Relaxed structures from a DFT study of AlCl3 adsorbed on 4H-SiC(000-1), with one H on each top C atom

They can include metastable forms and reference structures, such as a clean host or a free molecule. Learned potentials proposed many of the starting structures, and made any amorphous part.

A slab (AlC48Cl3H24Si48), relaxed in r2SCAN+rVV10 with the first 36 atoms held:
124
Lattice="10.6518 0 0 -5.3259 9.2248 0 0 0 32" pbc="T T F"
H 0 0 5
H 5.326 0 5
H 2.663 1.537 5
H 7.989 1.537 5
H 0 3.075 5
H 5.326 3.075 5
H -2.663 4.612 5
H 2.663 4.612 5
H 0 6.15 5
H 5.326 6.15 5
H -2.663 7.687 5
H 2.663 7.687 5
Si 0 0 6.491
Si 5.326 0 6.491
Si 2.663 1.537 6.491
Si 7.989 1.537 6.491
Si 0 3.075 6.491
Si 5.326 3.075 6.491
Si -2.663 4.612 6.491
Si 2.663 4.612 6.491
Si 0 6.15 6.491
Si 5.326 6.15 6.491
Si -2.663 7.687 6.491
Si 2.663 7.687 6.491
C 3.551 0 7.114
C 8.877 0 7.114
C 0.888 1.537 7.114
C 6.213 1.537 7.114
C -1.775 3.075 7.114
C 3.551 3.075 7.114
C 0.888 4.612 7.114
C 6.213 4.612 7.114
C -1.775 6.15 7.114
C 3.551 6.15 7.114
C -4.438 7.687 7.114
C 0.888 7.687 7.114
Si 3.551 0 9.005
Si 8.877 0 9.005
Si 0.888 1.537 9.005
Si 6.213 1.537 9.005
Si -1.775 3.075 9.005
Si 3.551 3.075 9.005
Si 0.888 4.612 9.005
Si 6.214 4.612 9.005
Si -1.775 6.15 9.005
Si 3.551 6.15 9.005
Si -4.438 7.687 9.005
Si 0.888 7.687 9.005
C 0 0 9.638
C 5.326 0 9.638
C 2.663 1.537 9.638
C 7.988 1.538 9.64
C 0 3.075 9.64
C 5.327 3.075 9.64
C -2.663 4.612 9.641
C 2.663 4.612 9.638
C 0 6.149 9.64
C 5.327 6.15 9.64
C -2.663 7.687 9.64
C 2.663 7.687 9.639
Si 0 0 11.522
Si 5.326 0 11.521
Si 2.663 1.537 11.522
Si 7.99 1.536 11.523
Si 0 3.073 11.523
Si 5.324 3.075 11.523
Si -2.663 4.612 11.524
Si 2.662 4.612 11.521
Si 5.324 6.15 11.523
Si 0.001 6.151 11.523
Si -2.662 7.688 11.523
Si 2.663 7.687 11.522
C 1.775 0 12.152
C 7.101 0 12.152
C -0.888 1.537 12.152
C 4.438 1.537 12.151
C 1.775 3.075 12.152
C 7.102 3.076 12.156
C -0.889 4.612 12.155
C 4.437 4.612 12.151
C -3.55 6.149 12.157
C 1.775 6.15 12.152
C -0.887 7.688 12.152
C 4.438 7.688 12.151
Si 1.775 0.002 14.044
Si -0.887 1.535 14.043
Si 4.436 1.536 14.043
Si 1.777 3.074 14.043
Si 7.091 3.059 14.046
Si -0.869 4.612 14.045
Si 4.435 4.612 14.041
Si -3.56 6.165 14.047
Si 1.777 6.15 14.044
Si -0.886 7.689 14.043
Si 4.436 7.688 14.043
Si 1.775 9.223 14.044
C 5.326 0.001 14.64
C 2.663 1.537 14.64
C 7.991 1.535 14.64
C 0.002 3.071 14.639
C 5.321 3.075 14.637
C -2.664 4.612 14.63
C 2.662 4.612 14.639
C 5.321 6.149 14.638
C 0.002 6.153 14.639
C -2.66 7.69 14.639
C 2.663 7.687 14.64
C -5.326 9.223 14.64
H 5.326 0.002 15.741
H 2.663 1.537 15.741
H 7.989 1.528 15.741
H 0.008 3.07 15.739
H 5.312 3.07 15.736
H -2.648 4.606 15.75
H 2.662 4.612 15.741
H 0.008 6.154 15.74
H 5.312 6.155 15.738
H -2.661 7.7 15.739
H 2.664 7.687 15.741
H -5.325 9.222 15.741
Al 7.903 4.642 17.884
Cl 6.833 2.873 18.101
Cl -0.682 4.604 18.119
Cl 6.897 6.449 18.09

A slab (AlC48Cl3H24Si48), relaxed in r2SCAN+rVV10 with the first 36 atoms held:
124
Lattice="10.6518 0 0 -5.3259 9.2248 0 0 0 32" pbc="T T F"
H 0 0 5
H 5.326 0 5
H 2.663 1.537 5
H 7.989 1.537 5
H 0 3.075 5
H 5.326 3.075 5
H -2.663 4.612 5
H 2.663 4.612 5
H 0 6.15 5
H 5.326 6.15 5
H -2.663 7.687 5
H 2.663 7.687 5
Si 0 0 6.491
Si 5.326 0 6.491
Si 2.663 1.537 6.491
Si 7.989 1.537 6.491
Si 0 3.075 6.491
Si 5.326 3.075 6.491
Si -2.663 4.612 6.491
Si 2.663 4.612 6.491
Si 0 6.15 6.491
Si 5.326 6.15 6.491
Si -2.663 7.687 6.491
Si 2.663 7.687 6.491
C 3.551 0 7.114
C 8.877 0 7.114
C 0.888 1.537 7.114
C 6.213 1.537 7.114
C -1.775 3.075 7.114
C 3.551 3.075 7.114
C 0.888 4.612 7.114
C 6.213 4.612 7.114
C -1.775 6.15 7.114
C 3.551 6.15 7.114
C -4.438 7.687 7.114
C 0.888 7.687 7.114
Si 3.551 0 9.005
Si 8.877 0 9.005
Si 0.888 1.537 9.005
Si 6.214 1.537 9.005
Si -1.775 3.075 9.005
Si 3.551 3.075 9.005
Si 0.888 4.612 9.005
Si 6.214 4.612 9.005
Si -1.775 6.15 9.005
Si 3.551 6.15 9.005
Si -4.438 7.687 9.005
Si 0.888 7.687 9.005
C 0 0 9.639
C 5.326 0 9.639
C 2.663 1.537 9.639
C 7.989 1.538 9.64
C 0 3.075 9.64
C 5.327 3.075 9.64
C -2.663 4.612 9.641
C 2.663 4.612 9.639
C 0 6.149 9.64
C 5.327 6.15 9.64
C -2.663 7.687 9.64
C 2.663 7.687 9.639
Si 0.001 -0.001 11.522
Si 5.327 0 11.522
Si 2.663 1.537 11.522
Si 7.99 1.536 11.523
Si 0.001 3.073 11.523
Si 5.324 3.075 11.523
Si -2.663 4.612 11.524
Si 2.663 4.612 11.522
Si 5.324 6.149 11.523
Si 0.001 6.151 11.523
Si -2.662 7.689 11.523
Si 2.663 7.687 11.522
C 1.776 0 12.152
C 7.101 -0.001 12.152
C -0.887 1.536 12.152
C 4.439 1.537 12.152
C 1.776 3.075 12.152
C 7.102 3.076 12.156
C -0.888 4.612 12.156
C 4.438 4.612 12.152
C -3.55 6.149 12.156
C 1.776 6.15 12.152
C -0.887 7.688 12.151
C 4.439 7.687 12.152
Si 1.776 0.002 14.044
Si -0.886 1.535 14.043
Si 4.437 1.536 14.044
Si 1.778 3.074 14.044
Si 7.093 3.059 14.046
Si -0.869 4.612 14.046
Si 4.436 4.612 14.043
Si -3.559 6.165 14.046
Si 1.778 6.15 14.044
Si -0.886 7.689 14.043
Si 4.437 7.688 14.044
Si 1.775 9.223 14.044
C 5.327 0.001 14.64
C 2.663 1.537 14.64
C 7.992 1.534 14.639
C 0.002 3.071 14.639
C 5.322 3.075 14.639
C -2.662 4.612 14.629
C 2.662 4.612 14.64
C 5.322 6.149 14.639
C 0.002 6.153 14.639
C -2.66 7.691 14.639
C 2.663 7.687 14.64
C -5.325 9.224 14.64
H 5.327 0.001 15.741
H 2.664 1.537 15.741
H 7.99 1.526 15.739
H 0.01 3.068 15.739
H 5.317 3.07 15.739
H 2.662 4.612 15.741
H 7.988 4.611 15.749
H 0.01 6.156 15.739
H 5.317 6.154 15.739
H -2.661 7.698 15.739
H 2.664 7.687 15.741
H -5.324 9.223 15.741
Al -2.654 4.62 17.89
Cl 6.963 2.83 18.108
Cl -0.586 4.62 18.107
Cl -3.685 6.413 18.107

A slab (AlC48Cl3H24Si48), relaxed in r2SCAN+rVV10 with the first 36 atoms held:
124
Lattice="10.6518 0 0 -5.3259 9.2248 0 0 0 32" pbc="T T F"
H 0 0 5
H 5.326 0 5
H 2.663 1.537 5
H 7.989 1.537 5
H 0 3.075 5
H 5.326 3.075 5
H -2.663 4.612 5
H 2.663 4.612 5
H 0 6.15 5
H 5.326 6.15 5
H -2.663 7.687 5
H 2.663 7.687 5
Si 0 0 6.491
Si 5.326 0 6.491
Si 2.663 1.537 6.491
Si 7.989 1.537 6.491
Si 0 3.075 6.491
Si 5.326 3.075 6.491
Si -2.663 4.612 6.491
Si 2.663 4.612 6.491
Si 0 6.15 6.491
Si 5.326 6.15 6.491
Si -2.663 7.687 6.491
Si 2.663 7.687 6.491
C 3.551 0 7.114
C 8.877 0 7.114
C 0.888 1.537 7.114
C 6.213 1.537 7.114
C -1.775 3.075 7.114
C 3.551 3.075 7.114
C 0.888 4.612 7.114
C 6.213 4.612 7.114
C -1.775 6.15 7.114
C 3.551 6.15 7.114
C -4.438 7.687 7.114
C 0.888 7.687 7.114
Si 3.551 0 9.005
Si 8.877 0 9.005
Si 0.888 1.537 9.005
Si 6.214 1.537 9.005
Si -1.775 3.075 9.005
Si 3.551 3.075 9.005
Si 0.888 4.612 9.005
Si 6.214 4.612 9.005
Si 3.551 6.15 9.005
Si -1.775 6.15 9.005
Si -4.438 7.687 9.005
Si 0.888 7.687 9.005
C 0 0 9.64
C 5.326 0 9.639
C 2.663 1.538 9.64
C 7.989 1.537 9.64
C 0 3.075 9.64
C 5.326 3.075 9.639
C -2.663 4.612 9.64
C 2.663 4.612 9.64
C 0 6.149 9.64
C 5.326 6.15 9.639
C -2.663 7.687 9.639
C 2.663 7.687 9.639
Si 5.326 0 11.522
Si 2.664 1.535 11.523
Si 7.987 1.538 11.523
Si 0 3.075 11.522
Si 5.326 3.075 11.522
Si 2.664 4.614 11.523
Si 7.987 4.612 11.523
Si 5.326 6.15 11.522
Si 0.001 6.151 11.523
Si -2.663 7.687 11.522
Si 2.663 7.687 11.522
Si -5.325 9.223 11.523
C 1.775 0 12.153
C 7.101 -0.001 12.152
C -0.887 1.538 12.154
C 4.439 1.537 12.152
C 1.774 3.075 12.154
C 7.101 3.075 12.153
C -0.887 4.611 12.154
C 4.439 4.612 12.152
C 1.776 6.15 12.153
C -3.551 6.15 12.152
C -0.888 7.688 12.152
C 4.438 7.686 12.152
Si 1.775 -0.001 14.046
Si 4.441 1.537 14.043
Si 9.755 1.522 14.043
Si 1.793 3.075 14.042
Si 7.101 3.075 14.045
Si -0.897 4.628 14.043
Si 4.441 4.612 14.043
Si -3.552 6.152 14.043
Si 1.776 6.15 14.046
Si -0.889 7.69 14.043
Si 4.437 7.684 14.043
Si 1.774 9.222 14.043
C 5.326 0 14.64
C 2.666 1.536 14.639
C 7.987 1.535 14.639
C 0 3.075 14.627
C 5.327 3.075 14.641
C 2.666 4.613 14.639
C 7.987 4.614 14.639
C 5.326 6.15 14.64
C -0.001 6.153 14.639
C -2.663 7.688 14.641
C 2.663 7.686 14.64
C 5.325 9.221 14.639
H 5.326 0 15.741
H 2.672 1.534 15.739
H 7.981 1.531 15.738
H 0.003 3.075 15.747
H 5.327 3.075 15.742
H 2.672 4.615 15.739
H 7.981 4.619 15.739
H 5.326 6.15 15.741
H -0.002 6.16 15.739
H -2.663 7.688 15.742
H 2.663 7.686 15.742
H 5.324 9.214 15.739
Al -0.013 3.069 17.892
Cl 1.019 1.277 18.107
Cl 8.571 3.071 18.106
Cl 1.021 4.86 18.109

A slab (AlC48Cl3H24Si48), relaxed in r2SCAN+rVV10 with the first 36 atoms held:
124
Lattice="10.6518 0 0 -5.3259 9.2248 0 0 0 32" pbc="T T F"
H 0 0 5
H 5.326 0 5
H 2.663 1.537 5
H 7.989 1.537 5
H 0 3.075 5
H 5.326 3.075 5
H -2.663 4.612 5
H 2.663 4.612 5
H 0 6.15 5
H 5.326 6.15 5
H -2.663 7.687 5
H 2.663 7.687 5
Si 0 0 6.491
Si 5.326 0 6.491
Si 2.663 1.537 6.491
Si 7.989 1.537 6.491
Si 0 3.075 6.491
Si 5.326 3.075 6.491
Si -2.663 4.612 6.491
Si 2.663 4.612 6.491
Si 0 6.15 6.491
Si 5.326 6.15 6.491
Si -2.663 7.687 6.491
Si 2.663 7.687 6.491
C 3.551 0 7.114
C 8.877 0 7.114
C 0.888 1.537 7.114
C 6.213 1.537 7.114
C -1.775 3.075 7.114
C 3.551 3.075 7.114
C 0.888 4.612 7.114
C 6.213 4.612 7.114
C -1.775 6.15 7.114
C 3.551 6.15 7.114
C -4.438 7.687 7.114
C 0.888 7.687 7.114
Si 3.551 0 9.005
Si 8.877 0 9.005
Si 0.888 1.537 9.005
Si 6.213 1.537 9.005
Si -1.775 3.075 9.005
Si 3.551 3.075 9.005
Si 0.888 4.612 9.005
Si 6.213 4.612 9.005
Si -1.775 6.15 9.005
Si 3.551 6.15 9.005
Si -4.438 7.687 9.005
Si 0.888 7.687 9.005
C 0 0 9.639
C 5.326 -0.001 9.639
C 2.663 1.537 9.639
C 7.989 1.538 9.64
C 0 3.075 9.64
C 5.326 3.075 9.64
C -2.663 4.612 9.64
C 2.663 4.612 9.639
C 0 6.149 9.64
C 5.326 6.15 9.64
C -2.663 7.687 9.64
C 2.663 7.687 9.639
Si 0 0 11.522
Si 5.326 0 11.522
Si 2.663 1.537 11.522
Si 7.99 1.536 11.523
Si 0.001 3.073 11.523
Si 5.324 3.075 11.523
Si -2.663 4.612 11.523
Si 2.663 4.612 11.522
Si 5.324 6.15 11.523
Si 0.001 6.152 11.523
Si -2.662 7.689 11.523
Si 2.663 7.687 11.522
C 1.775 0 12.152
C 7.101 -0.001 12.152
C -0.888 1.537 12.153
C 4.438 1.537 12.152
C 1.776 3.075 12.152
C 7.102 3.076 12.154
C -0.889 4.612 12.155
C 4.438 4.612 12.153
C -3.55 6.149 12.154
C 1.776 6.15 12.152
C -0.888 7.687 12.153
C 4.438 7.688 12.152
Si 1.774 0.003 14.044
Si -0.888 1.537 14.046
Si 4.436 1.535 14.044
Si 1.778 3.075 14.044
Si 7.092 3.059 14.043
Si -0.87 4.612 14.043
Si 4.437 4.612 14.046
Si -3.56 6.165 14.043
Si 1.778 6.15 14.044
Si -0.888 7.688 14.046
Si 4.436 7.69 14.044
Si 1.774 9.222 14.044
C -0.001 0.001 14.641
C 5.325 -0.001 14.641
C 2.663 1.538 14.64
C 7.988 1.534 14.639
C 0.003 3.074 14.639
C 5.323 3.073 14.639
C -2.663 4.612 14.628
C 2.663 4.612 14.641
C 0.003 6.151 14.639
C 5.323 6.152 14.639
C -2.664 7.691 14.639
C 2.663 7.687 14.64
H -0.001 0.001 15.742
H 5.325 -0.001 15.742
H 2.663 1.538 15.741
H 7.987 1.527 15.739
H 0.009 3.071 15.739
H 5.318 3.068 15.739
H -2.663 4.614 15.747
H 2.663 4.612 15.742
H 0.009 6.153 15.739
H 5.318 6.156 15.739
H -2.665 7.697 15.739
H 2.663 7.687 15.741
Al 7.982 4.611 17.896
Cl -1.625 2.825 18.108
Cl 5.915 4.598 18.111
Cl -1.644 6.406 18.111

A slab (C48H24Si48), relaxed in r2SCAN+rVV10 with the first 36 atoms held:
120
Lattice="10.6518 0 0 -5.3259 9.2248 0 0 0 28" pbc="T T F"
H 0 0 5
H 5.326 0 5
H 2.663 1.537 5
H 7.989 1.537 5
H 0 3.075 5
H 5.326 3.075 5
H -2.663 4.612 5
H 2.663 4.612 5
H 0 6.15 5
H 5.326 6.15 5
H -2.663 7.687 5
H 2.663 7.687 5
Si 0 0 6.491
Si 5.326 0 6.491
Si 2.663 1.537 6.491
Si 7.989 1.537 6.491
Si 0 3.075 6.491
Si 5.326 3.075 6.491
Si -2.663 4.612 6.491
Si 2.663 4.612 6.491
Si 0 6.15 6.491
Si 5.326 6.15 6.491
Si -2.663 7.687 6.491
Si 2.663 7.687 6.491
C 3.551 0 7.114
C 8.877 0 7.114
C 0.888 1.537 7.114
C 6.213 1.537 7.114
C -1.775 3.075 7.114
C 3.551 3.075 7.114
C 0.888 4.612 7.114
C 6.213 4.612 7.114
C -1.775 6.15 7.114
C 3.551 6.15 7.114
C -4.438 7.687 7.114
C 0.888 7.687 7.114
Si 3.551 0 9.005
Si 8.877 0 9.005
Si 0.888 1.537 9.005
Si 6.214 1.537 9.005
Si -1.775 3.075 9.005
Si 3.551 3.075 9.005
Si 0.888 4.612 9.005
Si 6.214 4.612 9.005
Si -1.775 6.15 9.005
Si 3.551 6.15 9.005
Si -4.438 7.687 9.005
Si 0.888 7.687 9.005
C 0 0 9.639
C 5.326 0 9.639
C 2.663 1.537 9.64
C 7.989 1.537 9.639
C 0 3.075 9.639
C 5.326 3.075 9.639
C -2.663 4.612 9.639
C 2.663 4.612 9.639
C 0 6.15 9.639
C 5.326 6.15 9.639
C -2.663 7.687 9.639
C 2.663 7.687 9.64
Si 0 0 11.523
Si 5.326 0 11.523
Si 2.663 1.537 11.523
Si 7.989 1.537 11.523
Si 0 3.075 11.523
Si 5.326 3.075 11.523
Si -2.663 4.612 11.522
Si 2.663 4.612 11.523
Si 0 6.15 11.523
Si 5.326 6.15 11.523
Si -2.663 7.687 11.523
Si 2.663 7.687 11.523
C 1.776 0 12.153
C 7.102 0 12.153
C -0.887 1.537 12.153
C 4.439 1.537 12.153
C 1.776 3.075 12.153
C 7.102 3.075 12.153
C -0.887 4.612 12.153
C 4.439 4.612 12.153
C -3.55 6.15 12.153
C 1.776 6.15 12.153
C -0.887 7.687 12.153
C 4.439 7.687 12.153
Si 1.776 0 14.044
Si 7.102 0 14.044
Si -0.887 1.537 14.044
Si 4.439 1.537 14.044
Si 1.776 3.075 14.044
Si 7.102 3.075 14.043
Si -0.887 4.612 14.043
Si 4.439 4.612 14.044
Si -3.55 6.149 14.043
Si 1.776 6.15 14.044
Si -0.887 7.687 14.044
Si 4.439 7.687 14.044
C 0.001 0 14.641
C 5.327 0 14.641
C 2.663 1.537 14.641
C 7.99 1.538 14.64
C 0 3.075 14.64
C 5.327 3.075 14.64
C -2.662 4.612 14.64
C 2.663 4.612 14.641
C 0 6.15 14.64
C 5.327 6.149 14.641
C -2.662 7.687 14.64
C 2.663 7.687 14.641
H 0.001 -0.001 15.742
H 5.326 0 15.742
H 2.664 1.537 15.742
H 7.99 1.539 15.742
H -0.001 3.075 15.742
H 5.327 3.076 15.742
H 2.663 4.612 15.742
H 7.988 4.611 15.741
H 0 6.15 15.741
H 5.328 6.148 15.742
H -2.662 7.686 15.741
H 2.664 7.687 15.742
